Relaxed structures from a DFT study of interstitial Na at the quadruple Shockley stacking fault (4,4) on (0001) in SiC (P63mc); 4H polytype

They can include metastable forms, forms that only their symmetry keeps from distorting, and reference structures, such as a clean host or a free molecule. Many lattices were held, and may come from another functional. Learned potentials proposed many of the starting structures, and made any amorphous part.

A periodic cell with the fault and a point defect at one site (144 C, 1 Na and 144 Si atoms, charge +1), relaxed in r2SCAN:
289
Lattice="9.2277 -5.3276 0 0 10.6552 0 0 0 30.1986" pbc="T T T"
Si 4.614 -2.664 0.001
Si 7.69 -2.664 0.001
Si 0 0 0.001
Si 3.076 0 0.001
Si 6.152 0 0.001
Si 1.538 2.664 0.001
Si 4.614 2.664 0.001
Si 7.69 2.664 0.001
Si 0 5.328 0.001
Si 3.076 5.328 0.001
Si 6.152 5.328 0.001
Si 1.538 7.992 0.001
C 4.614 -2.664 1.893
C 7.69 -2.664 1.893
C 0 0 1.893
C 3.076 0 1.893
C 6.152 0 1.893
C 1.538 2.664 1.893
C 4.614 2.664 1.893
C 7.69 2.664 1.893
C 0 5.328 1.893
C 3.076 5.328 1.893
C 6.152 5.327 1.893
C 1.538 7.991 1.893
Si 6.152 -3.552 2.511
Si 1.538 -0.888 2.511
Si 4.615 -0.888 2.511
Si 7.69 -0.888 2.512
Si 0 1.775 2.511
Si 3.076 1.776 2.512
Si 6.152 1.775 2.511
Si 1.538 4.44 2.511
Si 4.614 4.44 2.511
Si 7.69 4.44 2.512
Si 0 7.103 2.511
Si 3.076 7.103 2.511
C 6.152 -3.552 4.4
C 1.537 -0.888 4.4
C 4.615 -0.888 4.4
C 7.69 -0.889 4.4
C 0 1.775 4.4
C 3.076 1.776 4.4
C 6.152 1.775 4.4
C 1.538 4.44 4.4
C 4.613 4.44 4.4
C 7.689 4.439 4.4
C 0 7.103 4.4
C 3.076 7.104 4.4
Si 3.076 -1.774 5.022
Si 6.152 -1.777 5.024
Si 1.538 0.888 5.024
Si 4.614 0.888 5.024
Si 7.691 0.887 5.024
Si 0.001 3.551 5.022
Si 3.076 3.551 5.024
Si 6.15 3.551 5.022
Si 1.538 6.216 5.024
Si 4.614 6.216 5.024
Si 7.689 6.215 5.024
Si -0.001 8.879 5.024
C 3.076 -1.772 6.917
C 6.154 -1.777 6.92
C 1.538 0.888 6.92
C 4.614 0.888 6.92
C 7.691 0.886 6.92
C 0.004 3.549 6.917
C 6.147 3.549 6.917
C 3.076 3.552 6.92
C 9.225 3.551 6.92
C 1.538 6.218 6.92
C 4.613 6.218 6.92
C 7.688 6.214 6.92
Si 6.152 -3.552 7.539
Si 9.227 -3.554 7.533
Si 4.616 -0.888 7.533
Si 7.696 -0.892 7.531
Si 3.076 1.776 7.537
Si 6.152 1.774 7.533
Si 1.539 4.441 7.533
Si 4.612 4.441 7.533
Si 7.682 4.435 7.531
Si 0 7.103 7.539
Si 3.076 7.111 7.531
Si 1.536 9.767 7.533
C 6.151 -3.552 9.434
C 9.225 -3.558 9.427
C 4.62 -0.887 9.427
C 7.706 -0.898 9.421
C 3.075 1.776 9.432
C 6.154 1.77 9.427
C 1.542 4.445 9.427
C 4.609 4.445 9.427
C 7.672 4.43 9.421
C 0 7.103 9.434
C 3.075 7.123 9.421
C 1.531 9.768 9.427
Si 3.075 -0.005 10.041
Si 6.174 -0.013 10.017
Si 1.533 2.666 10.041
Si 4.618 2.666 10.041
Si 9.204 5.314 10.017
Si 3.075 5.354 10.017
Si 4.618 -2.659 10.054
Si 7.692 -2.67 10.054
Si 7.687 2.657 10.053
Si 0.006 5.329 10.054
Si 6.145 5.329 10.054
Si 1.533 7.997 10.054
C 6.249 -0.056 11.911
C 3.075 -0.024 11.93
C 1.516 2.676 11.93
C 4.634 2.676 11.93
C 9.129 5.271 11.911
C 3.075 5.44 11.911
C 7.698 -2.68 11.95
C 4.623 -2.648 11.95
C 7.68 2.647 11.95
C 0.018 5.328 11.95
C 6.132 5.329 11.95
C 1.527 8.007 11.95
Si 1.359 0.785 12.504
Si 4.791 0.785 12.504
Si 3.075 3.757 12.504
Si 6.174 -1.808 12.586
Si 9.222 -1.773 12.584
Si 7.728 0.884 12.585
Si 9.204 3.52 12.585
Si 6.156 3.555 12.584
Si 7.65 6.212 12.585
Si 1.521 6.251 12.586
Si 4.629 6.251 12.586
Si 3.075 8.873 12.584
Na 3.075 1.775 13.229
C 3.075 -1.772 14.475
C 6.158 -1.78 14.471
C 1.51 0.873 14.495
C 4.641 0.873 14.495
C 7.696 0.884 14.471
C 9.22 3.548 14.471
C 0.003 3.55 14.475
C 3.075 3.583 14.495
C 6.148 3.55 14.475
C 1.537 6.224 14.471
C 4.613 6.224 14.471
C 7.682 6.212 14.471
Si 6.151 -3.551 15.114
Si 9.213 -3.554 15.121
Si 4.622 -0.899 15.121
Si 7.694 -0.89 15.113
Si 6.166 1.774 15.121
Si 7.685 4.437 15.113
Si 1.532 4.453 15.121
Si 4.619 4.454 15.121
Si -0.001 7.104 15.114
Si 3.075 7.109 15.113
Si 1.528 9.756 15.121
Si 3.075 1.776 15.338
C 6.151 -3.551 17.002
C 9.226 -3.551 17.012
C 4.614 -0.889 17.011
C 7.69 -0.888 17.003
C 6.153 1.777 17.011
C 1.536 4.441 17.011
C 4.615 4.442 17.011
C 7.689 4.44 17.003
C 0 7.104 17.002
C 3.075 7.104 17.003
C 1.537 9.766 17.011
C 3.075 1.777 17.126
Si 6.155 -1.778 17.639
Si 9.225 -1.774 17.641
Si 7.693 0.887 17.639
Si 9.224 3.55 17.639
Si 6.154 3.554 17.641
Si 1.537 6.22 17.639
Si 4.614 6.22 17.639
Si 7.686 6.214 17.639
Si 3.075 8.877 17.641
Si 1.512 0.874 17.675
Si 4.639 0.874 17.675
Si 3.076 3.582 17.675
C 3.076 -1.775 19.521
C 6.154 -1.776 19.52
C 1.531 0.884 19.541
C 4.621 0.884 19.541
C 7.691 0.887 19.519
C 0 3.552 19.521
C 3.076 3.56 19.541
C 6.152 3.552 19.521
C 9.226 3.552 19.519
C 1.538 6.218 19.52
C 4.613 6.218 19.52
C 7.688 6.215 19.52
Si 4.615 -2.662 20.152
Si 7.69 -2.665 20.152
Si 3.076 -0.003 20.161
Si 6.159 -0.004 20.161
Si 1.535 2.666 20.161
Si 4.617 2.666 20.161
Si 7.689 2.663 20.152
Si 0.001 5.329 20.152
Si 3.076 5.336 20.161
Si 6.15 5.329 20.152
Si 9.221 5.324 20.161
Si 1.537 7.993 20.152
C 4.614 -2.663 22.033
C 7.69 -2.664 22.033
C 3.076 0 22.038
C 6.155 -0.001 22.038
C 1.537 2.665 22.038
C 4.615 2.665 22.038
C 7.689 2.664 22.033
C 0.001 5.328 22.033
C 3.076 5.332 22.038
C 6.151 5.328 22.033
C 9.225 5.326 22.038
C 1.538 7.993 22.033
Si 6.152 -3.551 22.662
Si 9.227 -3.552 22.664
Si 1.537 -0.888 22.664
Si 4.615 -0.888 22.664
Si 7.692 -0.889 22.664
Si 3.076 1.776 22.665
Si 6.153 1.776 22.664
Si 1.538 4.442 22.664
Si 4.614 4.441 22.665
Si 7.688 4.439 22.664
Si 0 7.104 22.662
Si 3.076 7.107 22.664
C 6.152 -3.551 24.543
C 1.538 -0.888 24.545
C 4.615 -0.888 24.545
C 7.691 -0.888 24.544
C 0 1.776 24.545
C 3.076 1.776 24.545
C 6.153 1.776 24.545
C 1.539 4.441 24.545
C 4.614 4.441 24.545
C 7.689 4.44 24.545
C 0 7.104 24.543
C 3.076 7.105 24.544
Si 7.69 -4.439 25.176
Si 3.076 -1.775 25.177
Si 6.153 -1.776 25.176
Si 1.538 0.888 25.176
Si 4.615 0.888 25.176
Si 7.691 0.888 25.176
Si 0.001 3.552 25.176
Si 3.076 3.552 25.176
Si 6.152 3.552 25.177
Si 1.538 6.217 25.176
Si 4.614 6.217 25.176
Si 0 8.88 25.176
C 7.69 -4.439 27.064
C 3.076 -1.775 27.065
C 6.152 -1.775 27.064
C 1.538 0.888 27.064
C 4.614 0.888 27.064
C 7.69 0.888 27.064
C 0.001 3.552 27.065
C 3.076 3.552 27.065
C 6.152 3.552 27.065
C 1.539 6.216 27.064
C 4.614 6.216 27.064
C 0 8.88 27.064
Si 6.152 -3.551 27.687
Si 1.538 -0.887 27.687
Si 4.614 -0.887 27.687
Si 7.69 -0.888 27.687
Si 0.001 1.776 27.687
Si 3.076 1.776 27.688
Si 6.152 1.776 27.687
Si 1.539 4.44 27.687
Si 4.614 4.44 27.687
Si 7.69 4.44 27.687
Si 0.001 7.104 27.687
Si 3.076 7.104 27.687
C 6.152 -3.552 29.571
C 1.538 -0.888 29.571
C 4.614 -0.888 29.572
C 7.69 -0.888 29.571
C 0 1.776 29.571
C 3.076 1.776 29.572
C 6.152 1.776 29.571
C 1.539 4.44 29.572
C 4.614 4.44 29.572
C 7.69 4.44 29.571
C 0 7.104 29.571
C 3.076 7.104 29.571
